Relaxed point defects in In2SnCdN4 (Pmc21)

Each is one defect in a periodic cell, named by the atoms that it adds and removes. Nearby atoms may have rearranged, and its site needn't be the most stable one. Unless it was free, the lattice is the bulk crystal's, which may come from another functional.

N in place of one In atom (Cd16In31N65Sn16, charge +3, atomic moments summing to 0.7 μB), loosely relaxed in r2SCAN+rVV10:
128
Lattice="-7.1101 0 11.4686 -7.1101 0 -11.4686 -7.1101 -12.1359 0" pbc="T T T"
N -12.319 -8.108 -9.299
N -9.033 -2.05 -9.29
N -10.676 -5.012 -9.224
N -13.835 -11.668 -9.119
In -8.899 -6.059 -8.594
Cd -7.225 -3.132 -8.577
N -5.857 -0.357 -8.468
In -8.95 -0.065 -8.543
N -5.586 -0.105 -7.129
N -10.658 -9.198 -6.559
N -12.58 -6.033 -6.454
N -10.691 -3.096 -6.518
N -15.907 -12.108 -6.431
N -14.258 -9.025 -6.364
N -8.789 -6.045 -6.437
N -7.14 -2.997 -6.348
In -12.467 -10.084 -5.9
Cd -10.695 -7.048 -5.752
Sn -7.172 -1.034 -5.806
In -16.033 -10.067 -5.716
Sn -14.243 -7.029 -5.746
In -12.471 -4.007 -5.705
In -8.953 -4.038 -5.682
Cd -10.714 -0.994 -5.711
N -7.054 -0.863 -3.767
N -12.314 -10.139 -3.733
N -14.229 -6.955 -3.686
N -16.118 -10.092 -3.577
N -7.124 -6.96 -3.63
N -5.225 -4.013 -3.551
N -8.986 -10.086 -3.546
N -10.681 -7.126 -3.503
N -12.338 -4.012 -3.549
N -9.028 -4.012 -3.527
N -10.641 -1.056 -3.463
N -3.533 -1.029 -3.51
In -15.97 -12.121 -2.9
In -12.414 -12.112 -2.88
Cd -14.192 -9.095 -2.924
Sn -10.685 -9.101 -2.922
In -12.446 -6.057 -2.879
In -5.33 -6.052 -2.855
Cd -7.118 -2.999 -2.864
Sn -3.557 -3.009 -2.873
In -8.871 -12.105 -2.823
Cd -7.108 -9.082 -2.789
In -8.919 -6.064 -2.849
Sn -10.692 -3.013 -2.811
N -10.678 -9.068 -0.846
N -17.754 -9.031 -0.791
N -3.563 -2.967 -0.807
N -15.87 -6.076 -0.718
N -12.547 -6.094 -0.722
N -8.793 -6.121 -0.692
N -5.463 -6.108 -0.702
N -10.705 -2.944 -0.716
N -12.491 -0.032 -0.748
N -8.718 -0.047 -0.745
N -5.423 -0.036 -0.739
N -14.194 -9.191 -0.639
N -7.128 -3.126 -0.587
N -1.601 -0.045 -0.626
N -14.199 -3.101 -0.513
N -7.093 -9.271 -0.42
Cd -17.729 -11.171 -0.089
Sn -14.184 -11.159 -0.02
Cd -10.648 -11.165 -0.018
In -8.914 -8.158 0.002
In -15.964 -8.113 -0.026
In -12.425 -8.123 -0.013
In -5.304 -8.124 0.015
Sn -14.201 -5.105 0
Cd -10.674 -5.088 0.018
Sn -7.127 -5.11 0.003
Cd -3.558 -5.099 -0.018
In -8.892 -2.054 0.02
In -5.34 -2.064 0.001
In -1.806 -2.087 0.025
In -12.466 -1.992 0.041
Sn -7.002 -11.262 0.061
N -14.161 -11.225 2.048
N -17.531 -10.948 2.102
N -16.069 -8.072 2.133
N -12.29 -8.079 2.143
N -14.206 -5.171 2.068
N -7.14 -5.168 2.067
N -10.611 -11.064 2.245
N -9.002 -8.098 2.164
N -9.068 -1.988 2.176
N -5.233 -2.033 2.158
N -10.748 -4.863 2.282
N -12.495 -1.487 2.4
In -15.918 -12.118 2.887
Cd -14.186 -9.094 2.861
Sn -10.661 -9.096 2.887
Cd -7.092 -9.068 2.855
Sn -17.732 -9.034 2.858
In -12.44 -6.069 2.895
In -5.349 -6.059 2.864
In -8.942 -6.024 2.854
Sn -3.602 -3.058 2.887
Cd -7.136 -3.049 2.87
In -5.297 -0.008 2.877
Sn -10.693 -2.912 2.984
N -10.685 -9.16 4.946
N -15.889 -12.085 5.028
N -12.574 -12.089 5.031
N -12.579 -6.044 5.041
N -8.799 -6.025 5.006
N -10.706 -3.061 5.016
N -14.23 -9 5.135
N -7.133 -2.933 5.141
Cd -10.679 -7.037 5.743
Cd -10.651 -0.943 5.709
In -15.983 -10.065 5.77
In -12.461 -10.058 5.76
Sn -14.239 -7.039 5.768
In -12.467 -4.038 5.78
In -8.893 -4.01 5.765
Sn -7.119 -0.964 5.755
N -7.106 -0.873 7.821
N -12.332 -10.066 7.919
N -9 -4.009 7.912
N -10.667 -7.11 7.996
In -12.415 -12.108 8.56
Sn -10.656 -9.075 8.609
In -8.894 -6.049 8.597
Cd -7.113 -2.998 8.641

Cd in place of one N atom (Cd17In32N63Sn16, charge +3), loosely relaxed in r2SCAN+rVV10:
128
Lattice="-7.1101 0 11.4686 -7.1101 0 -11.4686 -7.1101 -12.1359 0" pbc="T T T"
N -14.22 -11.197 -9.317
N -12.226 -8.052 -9.337
N -9.003 -2.052 -9.314
N -10.646 -4.997 -9.23
In -12.409 -6.034 -8.601
Sn -10.667 -3.045 -8.6
Cd -14.201 -10.215 -6.981
N -15.807 -12.009 -6.474
N -12.642 -12.007 -6.483
N -10.526 -9.119 -6.536
N -12.566 -6.073 -6.453
N -8.768 -6.004 -6.452
N -10.673 -3.088 -6.531
N -7.112 -2.915 -6.338
Sn -14.22 -7.131 -5.789
Cd -10.645 -7.001 -5.729
In -12.453 -4.029 -5.726
In -8.893 -3.991 -5.728
Cd -10.707 -1.008 -5.734
Sn -7.112 -0.997 -5.658
In -11.886 -10.26 -5.48
In -16.513 -10.222 -5.49
N -14.22 -7.003 -3.722
N -7.11 -6.932 -3.654
N -12.324 -4.032 -3.582
N -9.004 -3.986 -3.584
N -5.217 -3.986 -3.583
N -7.109 -0.853 -3.623
N -16.155 -10.102 -3.46
N -12.282 -10.109 -3.459
N -8.994 -10.08 -3.541
N -10.655 -7.114 -3.476
N -10.666 -1.036 -3.486
N -3.554 -1.037 -3.486
Cd -14.217 -9.087 -2.854
In -12.446 -6.066 -2.893
In -8.894 -6.011 -2.884
In -5.326 -6.011 -2.883
Sn -10.674 -3.019 -2.868
Sn -3.545 -3.02 -2.866
In -19.551 -12.117 -2.839
In -8.888 -12.118 -2.842
Sn -10.618 -9.049 -2.794
Cd -7.111 -9.034 -2.8
Cd -7.11 -3.014 -2.837
In -8.904 -0.023 -2.78
In -5.317 -0.028 -2.773
N -17.752 -9.049 -0.753
N -10.69 -9.048 -0.754
N -10.669 -2.955 -0.806
N -3.553 -2.955 -0.804
N -15.873 -6.105 -0.742
N -12.571 -6.103 -0.742
N -8.783 -6.046 -0.734
N -5.44 -6.046 -0.733
N -12.562 -0.017 -0.672
N -8.769 -0.041 -0.658
N -5.453 -0.041 -0.653
N -1.661 -0.016 -0.675
N -14.22 -9.208 -0.595
N -14.222 -3.125 -0.601
N -7.111 -3.115 -0.572
N -7.111 -9.137 -0.466
Cd -17.764 -11.167 0.015
Sn -14.222 -11.17 0.042
Cd -10.677 -11.166 0.016
Sn -7.112 -11.156 0.014
In -15.972 -8.114 0.014
In -12.469 -8.113 0.013
In -8.967 -8.045 -0.046
In -5.255 -8.046 -0.043
Sn -14.222 -5.101 -0.011
Cd -10.695 -5.076 -0.021
Sn -7.111 -5.088 0.006
Cd -3.527 -5.077 -0.02
In -12.448 -2.072 -0.007
In -8.895 -2.075 0.033
In -5.327 -2.076 0.035
In -1.775 -2.07 -0.004
N -14.221 -11.24 2.101
N -9.109 -8.048 2.127
N -14.222 -5.182 2.051
N -7.111 -5.21 2.067
Cd -7.114 -8.838 2.233
N -16.103 -8.095 2.158
N -12.341 -8.094 2.157
N -10.686 -4.999 2.237
N -12.33 -2.059 2.152
N -9.007 -2.043 2.181
N -5.215 -2.043 2.183
N -17.751 -11.079 2.278
N -10.689 -11.077 2.278
In -12.381 -0.048 2.794
In -1.84 -0.043 2.804
Sn -17.732 -9.114 2.864
Cd -14.221 -9.107 2.859
Sn -10.711 -9.11 2.862
In -15.996 -6.069 2.864
In -12.447 -6.069 2.862
In -8.923 -6.034 2.868
Cd -14.223 -3.069 2.854
Cd -7.112 -3.066 2.866
Sn -10.665 -3.047 2.866
In -8.874 -0.023 2.89
In -5.346 -0.021 2.89
N -10.798 -9.114 4.931
N -10.658 -3.094 4.935
N -12.568 -12.089 5.05
N -8.763 -6.074 5.016
N -12.565 -6 5.015
N -15.87 -12.089 5.051
N -14.213 -8.939 5.121
N -7.111 -2.954 5.145
Sn -14.219 -6.984 5.749
Cd -10.689 -6.995 5.739
In -12.441 -3.989 5.74
In -8.878 -4.032 5.744
Cd -10.613 -1.023 5.735
In -15.874 -10.059 5.777
In -12.55 -10.061 5.78
Sn -7.108 -0.987 5.765
N -7.109 -0.878 7.827
N -12.34 -10.079 7.931
N -9.007 -4.036 7.887
N -10.677 -7.116 7.992
In -8.885 -6.07 8.575
Cd -7.111 -3.022 8.595
Sn -10.712 -9.051 8.673

Cd in place of one Sn atom (Cd17In32N64Sn15, charge -2), relaxed in r2SCAN+rVV10:
128
Lattice="-7.1101 0 11.4686 -7.1101 0 -11.4686 -7.1101 -12.1359 0" pbc="T T T"
N -14.221 -11.234 -9.254
N -12.313 -8.099 -9.304
N -9.012 -2.056 -9.303
N -10.665 -5.021 -9.203
Cd -14.22 -9.139 -8.61
Sn -10.675 -9.122 -8.599
In -12.437 -6.084 -8.595
Sn -10.662 -3.05 -8.597
In -8.869 -0.011 -8.602
In -5.351 -0.009 -8.603
N -10.668 -9.154 -6.529
N -8.772 -6.03 -6.45
N -10.671 -3.1 -6.53
N -15.897 -12.111 -6.418
N -12.542 -12.11 -6.42
N -12.561 -6.026 -6.437
N -14.219 -8.995 -6.299
N -7.11 -2.934 -6.323
In -15.997 -10.078 -5.726
In -12.442 -10.078 -5.725
Sn -14.219 -7.026 -5.714
Cd -10.665 -7.036 -5.733
In -12.443 -3.999 -5.715
In -8.89 -4 -5.726
Cd -10.674 -0.973 -5.746
Sn -7.11 -0.953 -5.722
N -7.107 -6.928 -3.681
N -7.107 -0.874 -3.656
N -16.119 -10.084 -3.567
N -12.317 -10.084 -3.566
N -9.011 -10.097 -3.59
N -14.217 -6.934 -3.649
N -12.321 -4.019 -3.563
N -9.005 -4.026 -3.577
N -5.211 -4.023 -3.579
N -10.66 -7.121 -3.475
N -10.649 -1.067 -3.509
N -3.563 -1.066 -3.508
In -16.013 -12.122 -2.868
In -12.421 -12.122 -2.867
Cd -14.218 -9.077 -2.866
Sn -10.651 -9.093 -2.852
Cd -7.107 -9.082 -2.856
In -8.887 -6.053 -2.856
In -5.328 -6.05 -2.857
In -12.426 -6.048 -2.854
Sn -10.657 -3.017 -2.856
Cd -7.108 -3.006 -2.865
Sn -3.558 -3.016 -2.856
In -19.538 -12.13 -2.848
In -8.894 -12.129 -2.847
N -17.775 -9.032 -0.789
N -10.661 -9.033 -0.788
N -10.651 -3.01 -0.794
N -3.567 -3.012 -0.794
N -12.448 -0.109 -0.761
N -1.771 -0.109 -0.759
N -7.109 -9.039 -0.658
N -15.875 -6.115 -0.703
N -12.563 -6.116 -0.703
N -8.783 -6.067 -0.708
N -5.434 -6.065 -0.71
N -8.771 -0.033 -0.715
N -5.448 -0.034 -0.715
N -14.219 -9.202 -0.584
N -14.219 -3.146 -0.574
N -7.109 -3.117 -0.584
Cd -17.808 -11.172 -0.009
Sn -14.219 -11.184 -0.003
Cd -10.632 -11.173 -0.007
Cd -7.109 -11.148 -0.004
In -16.002 -8.143 0.012
In -12.435 -8.144 0.012
In -8.864 -8.123 0.002
In -5.353 -8.121 0
Sn -14.218 -5.112 0.013
Cd -10.671 -5.107 0.005
Sn -7.109 -5.098 0.003
Cd -3.547 -5.108 0.006
In -12.434 -2.051 -0.002
In -8.899 -2.06 -0.001
In -5.319 -2.061 -0.001
In -1.785 -2.052 -0.002
N -14.219 -11.266 2.062
N -14.219 -5.201 2.077
N -7.109 -5.187 2.072
N -16.116 -8.123 2.167
N -12.321 -8.123 2.167
N -9.014 -8.097 2.166
N -12.317 -2.055 2.166
N -9.007 -2.05 2.157
N -5.21 -2.051 2.158
N -17.774 -11.087 2.261
N -10.665 -11.086 2.263
N -10.663 -5.019 2.264
Cd -14.219 -9.139 2.863
Sn -10.653 -9.121 2.87
In -16.008 -6.092 2.867
In -12.431 -6.092 2.866
In -8.891 -6.083 2.873
Cd -14.219 -3.053 2.857
Cd -7.109 -3.056 2.861
Sn -10.666 -3.049 2.871
In -8.901 -0.017 2.855
In -5.318 -0.017 2.855
N -10.661 -9.154 4.939
N -10.658 -3.098 4.938
N -15.876 -12.098 5.005
N -12.563 -12.099 5.006
N -12.556 -6.029 5.017
N -8.767 -6.027 5.031
N -14.219 -9.003 5.14
N -7.11 -2.937 5.14
In -16.003 -10.073 5.738
In -12.437 -10.074 5.738
Sn -14.219 -7.024 5.736
Cd -10.665 -7.036 5.735
In -12.44 -3.998 5.741
Cd -10.656 -0.971 5.723
Sn -7.11 -0.956 5.735
In -8.887 -4 5.753
N -7.107 -0.875 7.786
N -12.315 -10.097 7.878
N -9.005 -4.02 7.905
N -10.665 -7.12 7.993
Sn -10.675 -9.093 8.616
In -8.899 -6.049 8.614
Cd -7.108 -2.988 8.622

Cd in place of one Sn atom (Cd17In32N64Sn15, charge -1, atomic moments summing to 0.8 μB), relaxed in r2SCAN+rVV10:
128
Lattice="-7.1101 0 11.4686 -7.1101 0 -11.4686 -7.1101 -12.1359 0" pbc="T T T"
N -14.221 -11.272 -9.27
N -12.319 -8.114 -9.314
N -9.012 -2.06 -9.295
N -10.668 -5.023 -9.209
Cd -14.22 -9.147 -8.618
In -12.438 -6.092 -8.599
Sn -10.669 -3.055 -8.593
In -8.886 -0.021 -8.588
N -10.669 -9.153 -6.531
N -8.773 -6.027 -6.451
N -10.672 -3.098 -6.528
N -15.896 -12.11 -6.414
N -12.543 -12.11 -6.416
N -12.561 -6.031 -6.444
N -14.22 -9.004 -6.317
N -7.11 -2.936 -6.319
In -15.999 -10.075 -5.724
In -12.441 -10.076 -5.724
Sn -14.219 -7.031 -5.722
Cd -10.665 -7.035 -5.736
In -12.444 -4.003 -5.718
In -8.891 -3.999 -5.725
Cd -10.676 -0.973 -5.74
Sn -7.109 -0.956 -5.72
N -14.217 -6.94 -3.658
N -7.107 -6.919 -3.684
N -7.107 -0.876 -3.655
N -16.116 -10.086 -3.568
N -12.32 -10.086 -3.568
N -9.012 -10.088 -3.59
N -12.324 -4.019 -3.565
N -9.008 -4.021 -3.573
N -5.207 -4.019 -3.573
N -10.662 -7.118 -3.478
N -10.656 -1.061 -3.496
N -3.556 -1.06 -3.494
In -19.539 -12.114 -2.852
In -16.009 -12.121 -2.867
In -12.425 -12.121 -2.867
In -8.893 -12.113 -2.853
Cd -14.218 -9.077 -2.865
Sn -10.659 -9.088 -2.858
Cd -7.108 -9.067 -2.889
In -12.43 -6.049 -2.859
In -8.891 -6.049 -2.864
In -5.324 -6.048 -2.865
Sn -10.663 -3.017 -2.856
Cd -7.108 -3.006 -2.866
Sn -3.551 -3.016 -2.856
N -17.767 -9.036 -0.793
N -10.671 -9.036 -0.793
N -10.657 -3 -0.791
N -3.559 -3 -0.79
N -7.111 -9.054 -0.684
N -15.875 -6.106 -0.706
N -12.564 -6.107 -0.707
N -8.78 -6.081 -0.711
N -5.438 -6.081 -0.711
N -12.439 -0.085 -0.749
N -1.782 -0.086 -0.748
N -8.764 -0.039 -0.715
N -5.455 -0.039 -0.715
N -14.219 -9.2 -0.585
N -14.218 -3.13 -0.574
N -7.108 -3.126 -0.585
Cd -17.779 -11.167 -0.001
Sn -14.22 -11.181 0.001
Cd -10.662 -11.167 0
Cd -7.108 -11.15 0.005
In -15.997 -8.135 0.012
In -12.441 -8.136 0.011
In -8.881 -8.132 -0.004
In -5.338 -8.134 -0.006
Sn -14.219 -5.103 0.012
Cd -10.671 -5.105 0.003
Sn -7.109 -5.105 0.006
Cd -3.547 -5.106 0.003
In -8.895 -2.063 0.004
In -5.323 -2.063 0.004
In -12.434 -2.047 0.013
In -1.782 -2.049 0.015
N -14.219 -11.263 2.065
N -14.219 -5.198 2.075
N -7.109 -5.193 2.071
N -16.118 -8.12 2.165
N -12.32 -8.119 2.164
N -9.009 -8.112 2.156
N -12.316 -2.06 2.172
N -9.004 -2.052 2.16
N -5.213 -2.052 2.16
N -17.77 -11.09 2.264
N -10.668 -11.089 2.265
N -10.66 -5.023 2.26
Sn -17.78 -9.123 2.87
Cd -14.219 -9.135 2.863
Sn -10.658 -9.122 2.87
In -16.008 -6.089 2.867
In -12.43 -6.089 2.866
In -8.891 -6.091 2.871
Cd -14.219 -3.059 2.867
Sn -10.66 -3.054 2.875
Cd -7.109 -3.062 2.866
In -12.443 -0.021 2.879
In -8.895 -0.02 2.862
In -5.323 -0.02 2.862
N -10.66 -9.153 4.938
N -10.657 -3.097 4.941
N -15.876 -12.098 5.013
N -12.563 -12.098 5.013
N -12.555 -6.026 5.017
N -8.767 -6.031 5.026
N -14.219 -9 5.141
N -7.11 -2.936 5.145
In -16.003 -10.07 5.734
In -12.437 -10.07 5.734
Sn -14.219 -7.02 5.73
Cd -10.665 -7.035 5.732
In -12.438 -3.998 5.743
Cd -10.653 -0.972 5.729
Sn -7.11 -0.956 5.742
In -8.886 -4.004 5.751
N -7.106 -0.869 7.798
N -12.314 -10.088 7.878
N -9.001 -4.02 7.904
N -10.663 -7.118 7.991
Sn -10.668 -9.089 8.61
In -8.895 -6.05 8.609
Cd -7.107 -2.989 8.619

Cd in place of one In atom (Cd17In31N64Sn16, charge -1), relaxed in r2SCAN+rVV10:
128
Lattice="-7.1101 0 11.4686 -7.1101 0 -11.4686 -7.1101 -12.1359 0" pbc="T T T"
N -14.226 -11.275 -9.4
N -9.011 -2.057 -9.303
N -12.329 -8.12 -9.225
N -10.664 -5.018 -9.206
Cd -14.215 -9.131 -8.617
Sn -10.675 -9.112 -8.585
In -12.436 -6.099 -8.602
Sn -10.669 -3.056 -8.591
N -15.881 -12.103 -6.453
N -10.651 -9.164 -6.511
N -10.665 -3.085 -6.522
N -12.56 -12.098 -6.447
N -12.561 -6.019 -6.435
N -8.77 -6.03 -6.448
N -14.22 -9.003 -6.321
N -7.113 -2.936 -6.324
In -15.997 -10.07 -5.737
In -12.438 -10.065 -5.728
Sn -14.218 -7.026 -5.728
Cd -10.668 -7.037 -5.742
In -12.441 -3.999 -5.719
In -8.892 -4.005 -5.722
Cd -10.665 -0.962 -5.734
Sn -7.111 -0.958 -5.729
N -14.219 -6.939 -3.662
N -7.108 -6.94 -3.669
N -7.109 -0.875 -3.665
N -16.107 -10.094 -3.595
N -12.321 -10.086 -3.573
N -9.006 -10.092 -3.574
N -12.32 -4.016 -3.565
N -9.008 -4.021 -3.569
N -5.211 -4.011 -3.587
N -10.661 -7.118 -3.48
N -10.663 -1.049 -3.475
N -3.552 -1.05 -3.482
In -19.541 -12.108 -2.857
In -16.003 -12.112 -2.863
In -12.432 -12.116 -2.867
In -8.893 -12.117 -2.86
Sn -17.758 -9.089 -2.854
Cd -14.222 -9.076 -2.867
Sn -10.66 -9.088 -2.861
Cd -7.097 -9.071 -2.853
In -12.431 -6.051 -2.865
In -8.89 -6.053 -2.859
In -5.321 -6.046 -2.858
Sn -10.662 -3.016 -2.855
Cd -7.105 -3.008 -2.86
Sn -3.558 -3.018 -2.86
N -17.702 -9.092 -0.82
N -10.674 -9.047 -0.796
N -10.668 -2.978 -0.789
N -3.558 -2.98 -0.795
N -15.877 -6.106 -0.709
N -12.557 -6.104 -0.711
N -8.772 -6.1 -0.707
N -5.445 -6.029 -0.739
N -1.672 -0.064 -0.71
N -12.57 -0.045 -0.707
N -8.771 -0.04 -0.711
N -5.449 -0.038 -0.714
N -14.208 -9.202 -0.588
N -7.182 -9.241 -0.619
N -14.219 -3.137 -0.584
N -7.123 -3.115 -0.584
Cd -17.786 -11.16 -0.002
Sn -14.222 -11.177 0.004
Cd -10.662 -11.169 -0.012
Sn -7.127 -11.176 0.001
In -16.003 -8.142 0.007
In -12.439 -8.135 0.006
In -8.884 -8.138 0.003
Cd -5.33 -8.141 0.002
Sn -14.22 -5.114 0.007
Cd -10.661 -5.104 -0.003
Sn -7.098 -5.103 0.001
Cd -3.563 -5.115 -0.002
In -12.444 -2.065 0.013
In -8.895 -2.06 0.013
In -5.333 -2.069 0.006
In -1.785 -2.08 0.012
N -14.218 -11.265 2.069
N -14.22 -5.197 2.071
N -7.108 -5.182 2.071
N -16.114 -8.123 2.166
N -12.323 -8.118 2.161
N -9.012 -8.114 2.161
N -12.323 -2.051 2.167
N -9.009 -2.046 2.168
N -5.21 -2.048 2.162
N -17.772 -11.086 2.264
N -10.665 -11.087 2.251
N -10.664 -5.018 2.257
Cd -14.222 -9.132 2.864
Sn -10.664 -9.118 2.868
In -16.009 -6.094 2.865
In -12.434 -6.089 2.865
In -8.887 -6.086 2.862
Cd -14.222 -3.066 2.866
Sn -10.665 -3.051 2.874
Cd -7.109 -3.062 2.868
In -12.435 -0.014 2.864
In -8.897 -0.014 2.869
In -5.323 -0.019 2.865
In -1.788 -0.024 2.862
N -10.665 -9.157 4.932
N -10.663 -3.087 4.94
N -15.875 -12.1 5.023
N -12.558 -12.097 5.02
N -12.56 -6.029 5.016
N -8.769 -6.029 5.019
N -14.215 -9.003 5.143
N -7.111 -2.934 5.149
In -15.992 -10.073 5.748
In -12.436 -10.068 5.744
Sn -14.219 -7.026 5.741
Cd -10.665 -7.035 5.728
In -12.44 -4.001 5.738
In -8.891 -4.004 5.746
Cd -10.664 -0.962 5.73
Sn -7.107 -0.958 5.744
N -7.105 -0.873 7.807
N -12.31 -10.087 7.89
N -9.008 -4.019 7.899
N -10.664 -7.12 7.978
In -8.901 -6.053 8.606
Cd -7.111 -3.004 8.607

Sn in place of one N atom (Cd16In32N63Sn17, charge +1), loosely relaxed in r2SCAN+rVV10:
128
Lattice="-7.1101 0 11.4686 -7.1101 0 -11.4686 -7.1101 -12.1359 0" pbc="T T T"
N -14.217 -11.397 -9.496
N -12.278 -8.075 -9.31
N -9.01 -2.068 -9.313
N -10.666 -5.02 -9.209
In -8.896 -6.085 -8.59
In -12.434 -6.046 -8.555
Sn -10.665 -3.053 -8.594
In -8.891 -0.048 -8.597
Sn -14.241 -9.206 -6.807
N -10.507 -9.129 -6.524
N -10.655 -3.106 -6.538
N -8.781 -6.032 -6.436
N -12.525 -5.921 -6.412
N -8.82 -0.133 -6.441
N -5.394 -0.132 -6.442
N -7.11 -2.971 -6.319
In -16.428 -10.33 -5.683
In -12.054 -10.308 -5.684
Cd -10.687 -7.021 -5.728
Sn -14.222 -6.828 -5.655
In -8.892 -4.007 -5.728
In -12.428 -3.93 -5.687
Cd -10.733 -1.05 -5.72
Sn -7.104 -1.013 -5.697
N -7.107 -6.947 -3.651
N -16.149 -10.114 -3.581
N -12.289 -10.118 -3.572
N -14.218 -6.877 -3.594
N -9 -4.003 -3.575
N -5.216 -4.005 -3.573
N -7.107 -0.873 -3.639
N -8.984 -10.071 -3.534
N -10.666 -7.106 -3.464
N -12.314 -3.984 -3.539
N -10.643 -1.046 -3.476
N -3.57 -1.048 -3.474
In -19.524 -12.125 -2.895
In -8.911 -12.126 -2.893
Cd -14.217 -9.064 -2.943
Sn -10.658 -9.069 -2.857
In -8.892 -6.027 -2.885
In -5.324 -6.027 -2.882
Cd -7.11 -9.045 -2.793
In -12.414 -6.01 -2.83
Sn -10.644 -3.008 -2.84
Cd -7.108 -3.011 -2.845
Sn -3.572 -3.009 -2.838
In -8.882 -0.002 -2.82
In -5.33 -0.003 -2.819
N -17.744 -9.063 -0.796
N -10.699 -9.064 -0.798
N -10.642 -2.974 -0.78
N -3.575 -2.975 -0.778
N -12.52 -0.07 -0.753
N -1.698 -0.07 -0.75
N -15.885 -6.093 -0.686
N -12.553 -6.092 -0.686
N -8.77 -6.068 -0.732
N -5.449 -6.072 -0.728
N -8.77 -0.034 -0.679
N -5.449 -0.033 -0.678
N -14.221 -9.207 -0.645
N -14.218 -3.131 -0.577
N -7.107 -3.124 -0.57
N -7.113 -9.203 -0.43
Sn -7.108 -11.289 -0.092
In -8.984 -8.066 -0.055
Cd -17.78 -11.175 0.017
Sn -14.219 -11.165 0.022
Cd -10.659 -11.173 0.018
In -15.974 -8.127 0
In -12.467 -8.127 -0.001
In -5.243 -8.071 -0.047
Sn -14.219 -5.103 0.027
Cd -10.666 -5.087 0.013
Sn -7.109 -5.097 0.021
Cd -3.553 -5.088 0.013
In -12.428 -2.09 0.012
In -8.881 -2.062 0.041
In -5.336 -2.06 0.042
In -1.788 -2.09 0.012
Cd -7.119 -9.149 2.049
N -14.22 -11.245 2.086
N -16.12 -8.108 2.143
N -12.326 -8.109 2.143
N -9.064 -8.064 2.144
N -14.22 -5.198 2.086
N -7.109 -5.196 2.08
N -12.318 -2.067 2.154
N -9.003 -2.039 2.189
N -5.214 -2.038 2.191
N -17.79 -11.086 2.275
N -10.647 -11.085 2.277
N -10.665 -5.019 2.259
Sn -17.746 -9.123 2.887
Cd -14.222 -9.109 2.861
Sn -10.694 -9.119 2.882
In -12.433 -6.086 2.876
In -8.896 -6.045 2.914
Cd -14.219 -3.065 2.874
Sn -10.665 -3.053 2.876
Cd -7.11 -3.059 2.886
In -12.435 -0.049 2.875
In -8.896 -0.008 2.885
In -5.323 -0.006 2.885
N -10.835 -9.125 4.941
N -10.675 -3.104 4.931
N -15.874 -12.078 5.042
N -12.562 -12.077 5.043
N -12.549 -6.032 5.031
N -14.228 -8.952 5.12
N -8.805 -5.914 5.056
N -7.109 -2.911 5.157
Sn -14.22 -6.999 5.747
Cd -10.641 -7.018 5.74
In -12.437 -4.007 5.74
Cd -10.598 -1.044 5.748
Sn -7.109 -0.948 5.746
In -15.904 -10.056 5.782
In -12.551 -10.052 5.779
In -8.902 -3.926 5.782
N -7.107 -0.859 7.805
N -12.344 -10.07 7.931
N -9.012 -3.984 7.93
N -10.659 -7.104 8.005
Sn -10.673 -9.066 8.611
In -8.911 -6.01 8.639
Cd -7.108 -2.985 8.624
